Relaxed point defects in Mg2CdZnSe4 (I-42m)

Each is one defect in a periodic cell, named by the atoms that it adds and removes. Nearby atoms may have rearranged, and its site needn't be the most stable one. Unless it was free, the lattice is the bulk crystal's, which may come from another functional.

One Se vacancy (Cd8Mg16Se31Zn8), relaxed in r2SCAN:
63
Lattice="-11.8803 0 0 0 -11.8803 0 17.8205 17.8205 11.7573" pbc="T T T"
Zn -2.897 -8.916 0.032
Cd -5.923 -5.923 0.023
Cd 0.005 -5.921 0.015
Zn -8.916 -2.897 0.032
Zn -2.949 -2.949 0.009
Cd -5.921 0.005 0.015
Se -4.334 -7.507 1.462
Se 1.6 -7.487 1.459
Se -7.507 -4.334 1.462
Se -1.544 -4.339 1.491
Se -4.339 -1.544 1.491
Se -7.487 1.6 1.459
Se 1.611 -1.444 1.553
Se -1.444 1.611 1.553
Mg -2.929 -5.946 2.949
Mg 0.061 -2.954 2.944
Mg -5.946 -2.929 2.949
Mg -2.954 0.061 2.944
Mg 3.027 -5.943 2.956
Mg -5.943 3.027 2.956
Mg 2.936 0.228 3.073
Mg 0.228 2.936 3.073
Se -4.553 -4.553 4.403
Se 1.403 -4.558 4.412
Se -1.396 -1.396 4.421
Se 4.5 -1.344 4.41
Se -4.558 1.403 4.412
Se -1.344 4.5 4.41
Se 4.467 4.467 4.447
Cd 2.489 2.489 5.216
Cd 2.994 -3.002 5.832
Cd -3.002 2.994 5.832
Zn 5.886 5.886 5.841
Zn 5.885 0.043 5.924
Zn 0.043 5.885 5.924
Cd 8.874 8.874 5.897
Zn -0.288 -0.288 6.22
Se 4.385 1.488 7.189
Se 1.488 4.385 7.189
Se 7.339 4.544 7.333
Se 4.544 7.339 7.333
Se 10.51 7.343 7.346
Se 7.343 10.51 7.346
Se 10.446 1.445 7.384
Se 1.445 10.446 7.384
Mg 5.858 2.954 8.724
Mg 2.954 5.858 8.724
Mg 11.947 3.017 8.808
Mg 8.915 5.943 8.808
Mg 5.943 8.915 8.808
Mg 3.017 11.947 8.808
Mg 11.916 8.866 8.882
Mg 8.866 11.916 8.882
Se 4.383 4.383 10.288
Se 10.333 4.388 10.288
Se 7.522 7.522 10.283
Se 13.527 7.465 10.308
Se 4.388 10.333 10.288
Se 10.334 10.334 10.286
Se 7.465 13.527 10.308
Se 13.464 13.464 10.312
Cd 5.949 5.949 11.749
Zn 8.927 8.927 11.748
